Relaxed point defects in Cu3TaS4 (I-42m)

Each is one defect in a periodic cell, named by the atoms that it adds and removes. Nearby atoms may have rearranged, and its site needn't be the most stable one. Unless it was free, the lattice is the bulk crystal's, which may come from another functional.

S in place of one Ta atom (Cu18S25Ta5, charge -2, atomic moments summing to 0.8 μB), relaxed in r2SCAN:
48
Lattice="2.662 -7.9859 -5.2749 2.662 7.9859 -5.2749 7.9859 -2.662 5.2749" pbc="T T T"
Cu 5.305 0.002 -10.507
Cu 5.33 -2.592 -7.863
Cu 7.959 0.036 -7.865
Cu 5.383 2.633 -7.849
S 9.352 -1.343 -6.651
S 6.658 -3.983 -6.594
S 3.963 -1.342 -6.571
S 6.694 1.347 -6.636
S 3.984 4.004 -6.622
Ta 5.325 -5.324 -5.279
Cu 8.122 -2.731 -5.288
Ta 10.643 -0.023 -5.274
Cu 7.939 2.595 -5.317
S 5.011 -0.304 -4.948
S 6.671 -6.661 -3.967
S 6.807 -1.522 -3.951
S 9.329 1.325 -3.955
S 6.656 4.002 -3.976
S 4.019 6.646 -3.956
S 4.016 -3.991 -3.94
S 9.408 -4.018 -3.92
S 11.986 -1.303 -3.916
S 3.823 1.486 -3.933
Cu 8.013 -5.328 -2.676
Cu 7.95 -0.05 -2.732
Cu 5.27 2.658 -2.695
Cu 5.421 -2.684 -2.632
Cu 10.695 -2.626 -2.564
Cu 2.656 0.094 -2.628
S 3.992 -1.338 -1.395
S 6.641 1.318 -1.398
S 9.333 4.031 -1.35
S 9.305 -6.658 -1.313
S 6.695 -4.047 -1.291
S 9.3 -1.298 -1.322
S 1.277 1.345 -1.297
Cu 5.307 0.002 -0.075
Ta 7.98 2.66 -0.071
Cu 10.643 -5.341 -0.005
Ta 2.671 -2.656 -0.038
Ta 7.998 -2.663 -0.011
Cu 10.57 0.108 0.012
S 9.329 -3.962 1.344
S 6.668 -1.292 1.287
S 9.279 1.42 1.359
Cu 7.982 -5.312 2.627
Cu 5.356 -2.655 2.566
Cu 7.979 0.029 2.634

Cu in place of one S atom (Cu19S23Ta6, charge +1), loosely relaxed in r2SCAN:
48
Lattice="2.662 -7.9859 -5.2749 2.662 7.9859 -5.2749 7.9859 -2.662 5.2749" pbc="T T T"
Cu 5.301 -2.685 -7.866
Cu 6.865 1.565 -6.818
S 6.652 -4.02 -6.592
S 4.018 -1.32 -6.567
S 9.306 -1.338 -6.595
S 3.978 3.964 -6.569
Ta 5.407 0.076 -5.375
Ta 5.305 -5.347 -5.284
Cu 7.963 -2.67 -5.275
Cu 2.669 -2.673 -5.245
S 11.952 -1.385 -3.952
S 6.642 -1.273 -3.998
S 4.053 1.308 -3.988
S 3.923 6.617 -3.964
S 6.642 -6.632 -3.91
S 4.038 -3.986 -3.911
S 9.325 -3.985 -3.948
S 9.296 1.266 -3.935
S 6.598 3.978 -3.94
Cu 5.413 -8.158 -2.791
Cu 2.482 -5.188 -2.809
Cu 2.672 0.025 -2.669
Cu 8.031 -5.324 -2.649
Cu 10.635 -2.689 -2.578
Cu 5.354 -2.599 -2.633
Cu 7.935 -0.015 -2.595
Cu 5.317 2.621 -2.61
Cu 10.652 2.612 -2.649
Cu 7.949 5.303 -2.644
S 6.645 -4.01 -1.373
S 9.297 3.958 -1.359
S 9.328 -6.646 -1.315
S 3.989 -1.313 -1.344
S 9.293 -1.337 -1.317
S 1.316 1.298 -1.328
S 6.621 1.309 -1.282
Ta 8.004 -7.997 -0.011
Ta 7.973 -2.685 -0.001
Ta 2.657 -2.641 -0.016
Cu 5.293 -0.026 0.04
Cu 10.625 -0.044 0.028
Ta 7.983 2.64 0.015
Cu 10.606 5.295 -0.033
Cu 5.495 -5.16 0.193
S 9.314 -3.993 1.339
S 6.651 -1.357 1.337
S 9.307 1.314 1.356
Cu 7.973 -0.019 2.658

Cu in place of one S atom (Cu19S23Ta6, charge -1), loosely relaxed in r2SCAN:
48
Lattice="2.662 -7.9859 -5.2749 2.662 7.9859 -5.2749 7.9859 -2.662 5.2749" pbc="T T T"
Cu 5.338 -2.623 -7.886
Cu 6.782 1.25 -7.232
S 6.686 -3.939 -6.578
S 9.415 -1.362 -6.631
S 4.222 -1.135 -6.555
S 3.968 4 -6.633
Ta 5.324 -5.274 -5.281
Cu 8.044 -2.604 -5.267
Cu 2.828 -2.486 -5.301
Cu 2.693 2.667 -5.26
Ta 5.569 0.273 -5.228
Cu 7.591 2.282 -5.241
S 11.946 -1.367 -3.962
S 9.283 1.258 -4.008
S 6.583 3.962 -3.985
S 3.943 6.649 -4.031
S 6.674 -6.501 -3.851
S 4.094 -3.88 -3.921
S 9.371 -3.949 -3.916
S 6.679 -1.304 -3.949
S 3.983 1.349 -3.916
Cu 5.684 -8.352 -3.072
Cu 2.5 -5.124 -2.925
Cu 2.627 0.047 -2.584
Cu 7.929 0.033 -2.593
Cu 5.314 2.638 -2.605
Cu 8.039 -5.193 -2.512
Cu 10.671 -2.657 -2.511
Cu 5.456 -2.615 -2.519
S 9.302 3.928 -1.454
S 9.43 -6.531 -1.283
S 4.027 -1.266 -1.348
S 9.303 -1.292 -1.303
S 1.288 1.338 -1.257
S 6.552 -4.087 -1.186
S 6.604 1.324 -1.241
Ta 2.688 -2.637 -0.06
Cu 10.511 5.258 -0.056
Ta 8.063 -7.93 -0.038
Ta 7.962 -2.673 -0.022
Ta 7.994 2.687 -0.004
Cu 5.228 -0.004 0.128
S 9.347 -3.936 1.315
S 6.702 -1.304 1.343
S 9.332 1.38 1.34
Cu 8.013 -5.388 2.494
Cu 5.312 -2.699 2.515
Cu 7.995 0.05 2.682

Cu in place of one Ta atom (Cu19S24Ta5, charge -4), relaxed in r2SCAN:
48
Lattice="2.662 -7.9859 -5.2749 2.662 7.9859 -5.2749 7.9859 -2.662 5.2749" pbc="T T T"
Cu 5.272 -2.607 -7.891
Cu 7.952 0.027 -7.872
S 6.631 -3.954 -6.57
S 9.312 -1.35 -6.611
S 4.004 -1.3 -6.607
S 6.653 1.307 -6.592
S 3.983 3.948 -6.608
Ta 5.316 -5.334 -5.295
Cu 2.742 -2.625 -5.338
Cu 5.316 0 -5.299
Ta 10.629 -0.02 -5.265
Cu 7.93 2.618 -5.324
Ta 5.316 5.287 -5.286
Cu 13.28 -2.671 -5.234
Cu 7.941 -2.58 -5.208
Cu 2.7 2.595 -5.198
S 6.665 -6.659 -3.966
S 4.035 -3.982 -3.961
S 9.315 -3.991 -3.99
S 9.323 1.342 -3.952
S 4.017 6.638 -3.954
S 6.646 -1.279 -3.949
S 11.96 -1.318 -3.913
S 4.024 1.322 -3.945
S 6.648 3.983 -3.931
Cu 8.004 -5.321 -2.667
Cu 5.425 -2.61 -2.666
Cu 7.967 -0.016 -2.678
Cu 2.696 0.066 -2.687
Cu 2.749 -5.357 -2.615
Cu 10.646 -2.703 -2.578
Cu 5.248 2.644 -2.633
S 3.962 -1.363 -1.351
S 9.299 -6.652 -1.299
S 6.67 -4.013 -1.31
S 9.306 -1.324 -1.303
S 1.291 1.299 -1.319
S 6.645 1.327 -1.337
S 9.324 3.992 -1.338
Ta 7.993 -2.672 -0.002
Cu 5.298 -0.018 -0.046
Ta 7.979 2.645 -0.013
S 9.335 -3.991 1.323
S 6.648 -1.32 1.319
S 9.307 1.327 1.312
Cu 8.008 -5.33 2.642
Cu 5.326 -2.663 2.629
Cu 7.972 0.012 2.654

Cu in place of one Ta atom (Cu19S24Ta5, charge -3, atomic moments summing to 0.9 μB), relaxed in r2SCAN:
48
Lattice="2.662 -7.9859 -5.2749 2.662 7.9859 -5.2749 7.9859 -2.662 5.2749" pbc="T T T"
Cu 5.267 -2.601 -7.898
Cu 7.969 0.041 -7.871
S 6.647 -3.94 -6.595
S 3.973 -1.309 -6.611
S 9.302 -1.348 -6.602
S 6.657 1.316 -6.595
S 3.985 3.951 -6.606
Ta 5.324 -5.332 -5.32
Cu 2.73 -2.641 -5.319
Cu 5.309 -0.016 -5.325
Ta 10.632 -0.019 -5.267
Cu 7.935 2.621 -5.317
Ta 5.313 5.289 -5.277
Cu 13.283 -2.669 -5.237
Cu 7.903 -2.555 -5.195
Cu 2.742 2.564 -5.188
S 6.661 -6.649 -3.976
S 4.042 -4.002 -3.969
S 9.301 -3.979 -3.996
S 9.327 1.34 -3.952
S 6.604 -1.255 -3.914
S 11.965 -1.314 -3.917
S 4.056 1.268 -3.923
S 6.648 3.984 -3.93
S 4.019 6.651 -3.948
Cu 8.009 -5.324 -2.672
Cu 5.404 -2.629 -2.651
Cu 7.969 -0.016 -2.674
Cu 2.69 0.053 -2.672
Cu 2.744 -5.354 -2.616
Cu 10.636 -2.694 -2.592
Cu 5.252 2.636 -2.629
S 9.302 -6.655 -1.307
S 6.672 -4.019 -1.315
S 3.962 -1.363 -1.336
S 9.323 -1.305 -1.309
S 1.288 1.3 -1.33
S 6.659 1.335 -1.328
S 9.322 3.996 -1.336
Ta 7.997 -2.667 -0.016
Cu 5.304 -0.013 -0.044
Ta 7.988 2.654 -0.004
S 9.321 -3.99 1.323
S 6.649 -1.329 1.314
S 9.331 1.314 1.306
Cu 8.004 -5.333 2.647
Cu 5.319 -2.658 2.635
Cu 7.973 0.018 2.641

Ta in place of one S atom (Cu18S23Ta7, charge +1), loosely relaxed in r2SCAN:
48
Lattice="2.662 -7.9859 -5.2749 2.662 7.9859 -5.2749 7.9859 -2.662 5.2749" pbc="T T T"
Cu 5.332 0.031 -10.497
Cu 5.356 -2.638 -7.88
Cu 7.702 -0.219 -7.373
Cu 5.169 2.405 -7.284
S 6.69 -3.957 -6.553
S 9.484 -1.397 -6.586
S 4.028 -1.314 -6.592
S 3.866 4.131 -6.593
Ta 5.561 0.176 -5.722
Ta 5.319 -5.378 -5.331
Cu 8.017 -2.578 -5.278
Cu 2.673 2.668 -5.264
Cu 7.892 2.696 -5.067
S 4.171 1.301 -4.176
S 6.622 -1.188 -4.109
S 6.615 -6.786 -3.952
S 3.928 -4.067 -3.952
S 9.286 1.325 -3.951
S 9.308 -3.973 -3.922
S 12.03 -1.267 -3.86
S 6.542 4.002 -3.861
S 4.041 6.667 -3.937
Cu 5.319 -2.614 -2.828
Cu 7.951 -5.383 -2.727
Cu 2.805 0.151 -2.734
Cu 8.036 5.217 -2.674
Cu 10.673 -2.635 -2.587
Cu 7.929 -0.006 -2.65
Cu 5.187 2.581 -2.585
Ta 5.005 -5.691 -2.431
S 6.538 -4.065 -1.412
S 3.993 -1.331 -1.418
S 1.322 1.269 -1.385
S 9.326 -6.631 -1.328
S 9.284 -1.311 -1.318
S 6.615 1.303 -1.298
S 9.323 3.982 -1.252
Ta 7.956 -2.697 -0.064
Ta 8.033 -7.974 0.036
Cu 10.582 -5.273 0.02
Ta 2.667 -2.636 -0.029
Cu 5.371 -0.181 -0.014
Ta 7.957 2.64 0.027
S 9.337 -3.885 1.323
S 6.72 -1.392 1.354
S 9.325 1.344 1.354
Cu 7.934 -5.239 2.53
Cu 8.003 0.022 2.665

Ta in place of one S atom (Cu18S23Ta7, charge +3), loosely relaxed in r2SCAN:
48
Lattice="2.662 -7.9859 -5.2749 2.662 7.9859 -5.2749 7.9859 -2.662 5.2749" pbc="T T T"
Cu 5.341 -2.619 -7.836
Cu 7.211 -0.001 -7.54
Cu 5.333 1.866 -7.515
S 9.124 -1.129 -6.697
S 4.177 3.804 -6.691
S 6.762 -3.947 -6.621
S 3.931 -1.437 -6.499
Ta 5.376 0.005 -5.483
Ta 5.341 -5.297 -5.397
Cu 8.069 -2.615 -5.29
Ta 10.603 -0.013 -5.286
Cu 2.715 2.725 -5.273
S 4.101 1.294 -4.083
S 6.614 -6.713 -3.97
S 3.947 -3.999 -3.963
S 11.905 -1.406 -3.98
S 6.672 -1.241 -4.046
S 3.922 6.605 -4.042
S 9.356 -3.952 -3.933
S 9.323 1.332 -3.917
S 6.63 4.024 -3.936
Cu 8.042 -5.386 -2.754
Cu 5.308 -2.573 -2.763
Cu 2.727 0.096 -2.679
Cu 5.298 2.611 -2.663
Ta 5.188 -5.448 -2.554
Cu 7.958 0.006 -2.609
Cu 10.687 -2.664 -2.491
Cu 10.732 2.551 -2.517
Cu 7.848 5.391 -2.526
S 6.704 -3.948 -1.465
S 4.002 -1.307 -1.357
S 9.266 3.96 -1.384
S 9.304 -6.692 -1.333
S 9.321 -1.28 -1.273
S 1.311 1.291 -1.341
S 6.607 1.312 -1.302
Ta 2.664 -2.674 -0.059
Cu 10.578 5.303 -0.063
Ta 8.011 -2.622 0.041
Cu 5.393 -0.122 0.019
Ta 7.981 2.643 0.006
Cu 10.427 -5.319 0.074
Cu 5.672 -4.955 0.304
S 9.356 1.354 1.339
S 9.271 -3.932 1.427
S 6.668 -1.385 1.404
Cu 8.037 0.013 2.625

Ta in place of one S atom (Cu18S23Ta7, charge +5), loosely relaxed in r2SCAN:
48
Lattice="2.662 -7.9859 -5.2749 2.662 7.9859 -5.2749 7.9859 -2.662 5.2749" pbc="T T T"
Cu 5.343 -2.784 -7.845
Cu 7.205 0.111 -7.533
Cu 5.246 1.867 -7.44
S 6.804 -4.053 -6.668
S 9.1 -1.109 -6.735
S 4.168 3.849 -6.649
S 4.001 -1.5 -6.505
Ta 4.902 -4.823 -5.707
Ta 5.413 -0.016 -5.435
Cu 8.061 -2.641 -5.349
Ta 10.598 -0.042 -5.31
Cu 2.744 2.695 -5.286
Ta 5.311 5.336 -5.248
S 6.213 -6.274 -4.132
S 4.098 1.26 -4.074
S 9.342 -3.945 -3.952
S 11.973 -1.394 -4.019
S 6.698 -1.294 -4.022
S 9.314 1.189 -3.854
S 6.679 4.034 -3.93
S 3.895 6.618 -3.942
S 3.918 -3.754 -3.727
Cu 7.875 -5.289 -2.868
Cu 2.683 0.031 -2.767
Cu 5.374 2.565 -2.746
Cu 10.799 -2.726 -2.565
Cu 10.689 2.515 -2.553
Cu 5.38 -2.402 -2.516
Cu 7.949 -0.127 -2.481
Cu 7.861 5.403 -2.49
Ta 5.034 -5.302 -2.436
S 9.195 -6.637 -1.41
S 6.669 -3.988 -1.353
S 1.357 1.272 -1.355
S 9.292 3.947 -1.39
S 9.432 -1.383 -1.281
S 6.633 1.334 -1.323
S 3.906 -1.184 -1.236
Cu 5.87 -0.535 -0.356
Cu 10.623 5.259 -0.076
Cu 10.543 -5.471 -0.013
Ta 7.987 2.647 -0.001
Ta 8.066 -2.632 0.061
Cu 5.74 -5.04 0.443
S 9.341 1.3 1.299
S 9.298 -4.06 1.362
S 6.766 -1.394 1.482
Cu 8.087 0.066 2.762

Ta in place of one S atom (Cu18S23Ta7, charge -1), loosely relaxed in r2SCAN:
48
Lattice="2.662 -7.9859 -5.2749 2.662 7.9859 -5.2749 7.9859 -2.662 5.2749" pbc="T T T"
Cu 5.351 -2.676 -7.932
Cu 7.714 -0.223 -7.324
Cu 5.049 2.392 -7.297
S 4.153 -1.202 -6.653
S 6.716 -3.913 -6.56
S 9.507 -1.421 -6.61
S 3.837 4.161 -6.589
Ta 5.65 0.328 -5.631
Ta 5.334 -5.348 -5.353
Cu 2.755 -2.496 -5.322
Cu 8.038 -2.546 -5.267
Cu 2.73 -7.971 -5.216
Cu 7.617 2.212 -5.102
S 6.642 -1.199 -4.071
S 4.124 1.359 -4.134
S 3.94 -4.049 -3.979
S 6.545 -6.76 -3.905
S 9.287 -4.003 -3.92
S 12.005 -1.271 -3.94
S 9.359 1.317 -3.858
S 6.63 3.966 -3.888
S 4.086 6.636 -3.944
Cu 5.342 -2.626 -2.793
Cu 7.929 -5.389 -2.676
Cu 2.793 0.142 -2.729
Cu 10.668 -2.643 -2.644
Cu 7.92 0.024 -2.631
Cu 5.249 2.631 -2.585
Ta 4.892 -5.697 -2.387
S 6.485 -4.118 -1.365
S 3.979 -1.33 -1.42
S 1.328 1.284 -1.398
S 9.359 -6.579 -1.293
S 9.259 -1.36 -1.337
S 6.585 1.294 -1.259
S 9.334 3.996 -1.246
Ta 7.906 -2.741 -0.08
Ta 8.011 -7.951 0.014
Ta 2.698 -2.685 -0.02
Cu 5.293 -0.174 0.046
Cu 10.631 -0.019 -0.049
Ta 7.957 2.646 0.019
S 9.374 -3.875 1.275
S 6.741 -1.357 1.34
S 9.312 1.329 1.331
Cu 7.972 -5.154 2.516
Cu 5.424 -2.763 2.557
Cu 7.987 0.048 2.691

Ta in place of one S atom (Cu18S23Ta7, charge +2, atomic moments summing to 0.7 μB), loosely relaxed in r2SCAN:
48
Lattice="2.662 -7.9859 -5.2749 2.662 7.9859 -5.2749 7.9859 -2.662 5.2749" pbc="T T T"
Cu 5.321 -2.676 -7.845
Cu 7.345 -0.019 -7.541
Cu 5.277 1.967 -7.489
S 4.114 3.879 -6.651
S 6.737 -3.981 -6.611
S 9.202 -1.215 -6.646
S 3.956 -1.428 -6.522
Ta 5.434 0.029 -5.566
Ta 5.337 -5.321 -5.341
Cu 8.036 -2.654 -5.269
Ta 10.628 -0.011 -5.283
Cu 2.701 2.678 -5.269
S 6.661 -1.233 -4.063
S 4.146 1.288 -4.128
S 3.938 -3.992 -3.974
S 11.927 -1.398 -3.966
S 3.93 6.6 -3.996
S 6.557 -6.763 -3.921
S 9.34 -3.983 -3.921
S 9.338 1.345 -3.929
S 6.611 4.03 -3.928
Cu 7.999 -5.415 -2.751
Cu 5.292 -2.554 -2.777
Cu 2.744 0.162 -2.708
Cu 5.29 2.602 -2.664
Cu 7.955 0.022 -2.642
Cu 10.735 2.613 -2.565
Ta 5.122 -5.448 -2.469
Cu 10.687 -2.68 -2.512
Cu 7.906 5.343 -2.542
S 6.698 -3.928 -1.445
S 3.984 -1.281 -1.382
S 9.308 -6.676 -1.339
S 9.318 -1.277 -1.32
S 1.313 1.299 -1.339
S 6.605 1.301 -1.304
S 9.285 3.948 -1.347
Ta 2.665 -2.645 -0.056
Ta 8.014 -2.609 0.017
Cu 5.367 -0.124 0.016
Ta 7.969 2.629 0.008
Cu 10.613 5.295 -0.041
Cu 10.449 -5.302 0.063
Cu 5.649 -4.95 0.31
S 9.335 1.325 1.33
S 9.301 -3.9 1.404
S 6.656 -1.381 1.393
Cu 8.014 0 2.626

Ta in place of one S atom (Cu18S23Ta7, charge +4, atomic moments summing to 0.7 μB), loosely relaxed in r2SCAN:
48
Lattice="2.662 -7.9859 -5.2749 2.662 7.9859 -5.2749 7.9859 -2.662 5.2749" pbc="T T T"
Cu 5.322 -2.731 -7.844
Cu 7.278 0.12 -7.589
Cu 5.22 1.839 -7.499
S 9.108 -1.166 -6.684
S 4.201 3.832 -6.711
S 6.759 -4.022 -6.63
S 3.98 -1.442 -6.535
Ta 5.436 -0.022 -5.501
Ta 5.286 -5.279 -5.426
Cu 8.082 -2.689 -5.3
Ta 10.59 -0.037 -5.296
Cu 2.749 2.716 -5.315
S 6.726 -1.269 -4.054
S 4.122 1.261 -4.132
S 3.995 -3.873 -4.005
S 11.925 -1.436 -4.033
S 3.906 6.594 -3.98
S 9.3 -4.019 -3.899
S 9.328 1.275 -3.879
S 6.611 4.048 -3.939
S 6.304 -6.615 -3.74
Cu 7.89 -5.363 -2.677
Cu 5.333 -2.45 -2.707
Cu 2.72 0.132 -2.718
Cu 5.285 2.597 -2.736
Cu 10.722 -2.717 -2.558
Cu 7.952 -0.06 -2.537
Cu 10.706 2.553 -2.528
Cu 7.849 5.4 -2.533
Ta 4.958 -5.248 -2.353
S 6.654 -3.916 -1.368
S 1.297 1.298 -1.358
S 6.639 1.386 -1.362
S 9.258 3.962 -1.385
S 9.26 -6.654 -1.322
S 9.393 -1.327 -1.298
S 3.966 -1.218 -1.324
Cu 5.887 -0.482 -0.415
Cu 10.62 5.244 -0.079
Cu 10.428 -5.245 0.025
Ta 2.649 -2.63 -0.043
Ta 7.987 2.646 0.021
Ta 8.051 -2.594 0.057
Cu 5.695 -4.965 0.44
S 9.36 1.306 1.299
S 9.277 -3.943 1.44
S 6.71 -1.363 1.439
Cu 8.034 0.079 2.677

Ta in place of one Cu atom (Cu17S24Ta7, charge +4), loosely relaxed in r2SCAN:
48
Lattice="2.662 -7.9859 -5.2749 2.662 7.9859 -5.2749 7.9859 -2.662 5.2749" pbc="T T T"
Cu 5.311 -2.711 -7.84
S 6.729 1.336 -6.667
S 6.667 -4.012 -6.559
S 9.306 -1.354 -6.604
S 3.886 3.964 -6.619
S 3.964 -1.404 -6.545
Ta 5.356 -5.362 -5.281
Ta 5.278 -0.022 -5.267
Ta 10.597 -0.008 -5.288
Cu 7.979 -2.644 -5.24
S 6.715 -6.655 -3.972
S 9.381 -3.94 -3.953
S 12.036 -1.454 -3.956
S 9.233 1.335 -4.028
S 3.986 -3.898 -3.914
S 6.57 -1.351 -3.944
S 4.002 1.343 -3.949
S 6.635 4.02 -3.934
S 4.003 6.57 -3.883
Cu 5.399 -8.011 -2.723
Ta 2.643 -5.312 -2.66
Cu 8.07 -5.307 -2.708
Cu 7.946 -0.012 -2.711
Cu 2.67 0.049 -2.609
Cu 5.323 2.679 -2.64
Cu 8.003 5.307 -2.623
Cu 10.675 -2.693 -2.536
Cu 5.322 -2.612 -2.48
S 6.7 -4.034 -1.378
S 9.271 -1.309 -1.376
S 6.688 1.364 -1.383
S 9.281 -6.694 -1.312
S 3.992 -1.246 -1.26
S 1.311 1.36 -1.319
S 9.355 3.977 -1.335
Cu 10.507 -5.3 0.02
Cu 5.3 -5.207 -0.033
Ta 7.972 -2.656 -0.015
Ta 2.691 -2.636 0.009
Cu 0.117 -0.128 -0.022
Cu 10.576 -0.076 0.011
Cu 5.451 0.045 -0.015
Ta 8 2.654 -0.001
S 6.654 -1.345 1.34
S 9.34 1.336 1.339
S 9.303 -3.935 1.382
Cu 7.915 -5.349 2.536
Cu 7.976 0.019 2.612

Ta in place of one Cu atom (Cu17S24Ta7, charge +2, atomic moments summing to 1.3 μB), loosely relaxed in r2SCAN:
48
Lattice="2.662 -7.9859 -5.2749 2.662 7.9859 -5.2749 7.9859 -2.662 5.2749" pbc="T T T"
Cu 5.317 -2.707 -7.881
Ta 5.223 2.505 -7.763
S 6.875 1.217 -6.676
S 9.357 -1.354 -6.588
S 6.637 -3.976 -6.522
S 3.943 -1.46 -6.548
S 3.837 4.002 -6.537
Ta 5.18 0.109 -5.393
Ta 5.32 -5.344 -5.254
Cu 2.771 7.875 -5.26
Cu 7.961 -2.596 -5.226
S 6.553 -1.198 -4.053
S 6.762 -6.619 -4.017
S 11.949 -1.471 -3.988
S 9.238 1.357 -4.038
S 9.382 -3.907 -3.949
S 3.957 1.36 -3.89
S 6.653 4.015 -3.915
S 4.039 6.577 -3.89
S 3.988 -4.005 -3.796
Cu 5.528 -8.06 -2.794
Cu 8.042 -5.25 -2.703
Cu 7.93 0.029 -2.722
Cu 10.58 2.631 -2.716
Cu 5.376 -2.541 -2.637
Cu 2.655 -0.012 -2.611
Cu 5.289 2.718 -2.624
Cu 8.027 5.299 -2.61
Cu 10.701 -2.665 -2.463
S 9.296 -6.653 -1.365
S 6.66 -3.974 -1.39
S 9.229 -1.296 -1.382
S 6.665 1.39 -1.379
S 4.017 -1.286 -1.293
S 1.322 1.328 -1.306
S 9.358 3.976 -1.311
Cu 5.253 -5.216 -0.077
Ta 7.977 -7.952 -0.026
Ta 2.706 -2.653 -0.003
Ta 7.978 -2.672 -0.015
Cu 10.573 -0.114 0.013
Cu 5.452 0.007 -0.039
Ta 7.984 2.665 0.011
Cu 10.577 -5.428 0.08
S 9.309 -3.985 1.349
S 6.671 -1.348 1.34
S 9.314 1.328 1.334
Cu 7.994 -0.002 2.639

Ta in place of one Cu atom (Cu17S24Ta7, charge +3, atomic moments summing to 0.7 μB), loosely relaxed in r2SCAN:
48
Lattice="2.662 -7.9859 -5.2749 2.662 7.9859 -5.2749 7.9859 -2.662 5.2749" pbc="T T T"
Cu 5.313 -2.702 -7.853
Ta 5.302 2.659 -7.908
S 6.665 -4.011 -6.569
S 3.955 -1.397 -6.572
S 9.338 -1.357 -6.57
S 6.745 1.312 -6.622
S 3.884 3.983 -6.576
Ta 5.354 -5.363 -5.289
Ta 5.268 -0.027 -5.276
Cu 7.975 -2.65 -5.241
S 6.706 -6.648 -3.966
S 3.973 -3.92 -3.95
S 9.381 -3.943 -3.961
S 6.572 -1.351 -3.952
S 12.018 -1.44 -3.997
S 9.231 1.345 -4.014
S 3.998 1.332 -3.945
S 6.645 4.024 -3.914
S 4.036 6.586 -3.869
Cu 5.438 -8.018 -2.683
Cu 8.038 -5.276 -2.72
Cu 7.939 -0.009 -2.709
Cu 10.579 2.625 -2.718
Cu 10.679 -2.675 -2.565
Cu 2.668 0.027 -2.623
Cu 5.321 2.673 -2.646
Cu 8.015 5.303 -2.606
Cu 5.282 -2.615 -2.518
S 9.277 -6.668 -1.361
S 6.675 -4.006 -1.382
S 9.273 -1.311 -1.381
S 6.675 1.355 -1.372
S 3.99 -1.248 -1.265
S 1.321 1.34 -1.324
S 9.363 3.978 -1.319
Ta 7.96 -7.953 -0.013
Cu 10.503 -5.306 -0.001
Cu 5.294 -5.2 -0.031
Ta 7.973 -2.657 -0.019
Ta 2.698 -2.639 0.013
Cu 0.131 -0.129 -0.008
Cu 10.577 -0.081 0.013
Cu 5.435 0.036 -0.001
Ta 8.001 2.647 -0.002
S 6.66 -1.348 1.342
S 9.338 1.329 1.343
S 9.293 -3.953 1.372
Cu 7.988 0.006 2.621

Ta in place of one Cu atom (Cu17S24Ta7, charge +1, atomic moments summing to 0.6 μB), loosely relaxed in r2SCAN:
48
Lattice="2.662 -7.9859 -5.2749 2.662 7.9859 -5.2749 7.9859 -2.662 5.2749" pbc="T T T"
Cu 5.329 -2.715 -7.911
Ta 5.086 2.415 -7.495
S 3.713 4.153 -6.652
S 9.356 -1.348 -6.586
S 6.899 1.183 -6.636
S 6.649 -3.937 -6.483
S 3.922 -1.526 -6.544
Ta 5.041 0.196 -5.479
Cu 2.907 2.436 -5.399
Cu 2.768 7.856 -5.259
Ta 5.334 -5.328 -5.227
Cu 2.637 -2.858 -5.159
Cu 7.982 -2.552 -5.167
S 6.513 -1.156 -4.095
S 9.213 1.378 -4.078
S 6.765 -6.634 -4.014
S 12.008 -1.38 -4.014
S 9.438 -3.872 -3.886
S 6.614 3.991 -3.856
S 4.078 6.543 -3.943
S 3.947 1.303 -3.76
S 3.919 -4.166 -3.737
Cu 5.514 -8.075 -2.801
Cu 5.335 -2.574 -2.754
Cu 7.936 0.012 -2.768
Cu 8.028 -5.223 -2.712
Cu 7.996 5.317 -2.632
Cu 2.609 -0.07 -2.538
Cu 5.276 2.688 -2.537
Cu 10.876 -2.536 -2.391
S 9.302 -6.648 -1.388
S 6.632 -3.957 -1.393
S 9.231 -1.275 -1.373
S 4.047 -1.322 -1.298
S 1.315 1.346 -1.276
S 6.711 1.383 -1.342
S 9.308 4.013 -1.296
Cu 5.141 -5.163 -0.096
Ta 2.731 -2.734 -0.073
Ta 7.968 -7.923 -0.043
Ta 7.976 -2.667 -0.038
Cu 5.468 -0.012 -0.038
Ta 8.008 2.666 0.06
S 9.334 -3.981 1.297
S 6.687 -1.359 1.346
S 9.406 1.271 1.266
Cu 7.791 -5.2 2.437
Cu 8.031 0.026 2.604
